Relaxed surfaces of Y3Bi2Te (I4/mmm)

Miller indices refer to the conventional cell with roughly a = 4.4 Å, c = 18.8 Å. A slab's termination, or an adsorbate's site, needn't be the most stable one. Unless it was free, the lattice is the bulk crystal's, which may come from another functional.

A (110) slab (10 Bi, 5 Te and 15 Y atoms), relaxed in r2SCAN:
30
Lattice="6.2723 0 0 -3.1362 9.4056 0 0 0 27.8446" pbc="T T F"
Bi 0 3.097 7.438
Bi 3.136 6.308 7.438
Te 3.136 0 7.578
Y 3.136 3.182 7.811
Y 0 6.224 7.811
Y 0 0 7.881
Y 3.136 0 10.742
Y 0 3.152 10.746
Y 3.136 6.254 10.746
Bi 3.136 3.114 10.819
Bi 0 6.291 10.819
Te 0 0 10.856
Y 0 0 13.922
Te 3.136 0 13.922
Bi 0 3.114 13.922
Y 3.136 3.16 13.922
Y 0 6.246 13.922
Bi 3.136 6.292 13.922
Te 0 0 16.989
Bi 3.136 3.114 17.026
Bi 0 6.291 17.026
Y 3.136 0 17.103
Y 0 3.152 17.098
Y 3.136 6.254 17.098
Y 0 0 19.963
Y 3.136 3.182 20.033
Y 0 6.224 20.033
Te 3.136 0 20.266
Bi 0 3.097 20.407
Bi 3.136 6.308 20.407

A (001) slab (4 Bi, 2 Te and 6 Y atoms), relaxed in r2SCAN with the first 4 atoms held:
12
Lattice="4.4352 0 0 0 4.4352 0 0 0 31.001" pbc="T T F"
Y 0 0 13.896
Bi 2.218 2.218 13.945
Te 0 0 17.056
Y 2.218 2.218 17.056
Te 2.218 2.218 7.479
Y 0 0 7.866
Bi 0 0 10.824
Y 2.218 2.218 10.751
Bi 2.218 2.218 20.139
Y 0 0 20.276
Y 2.218 2.218 23.198
Bi 0 0 23.505
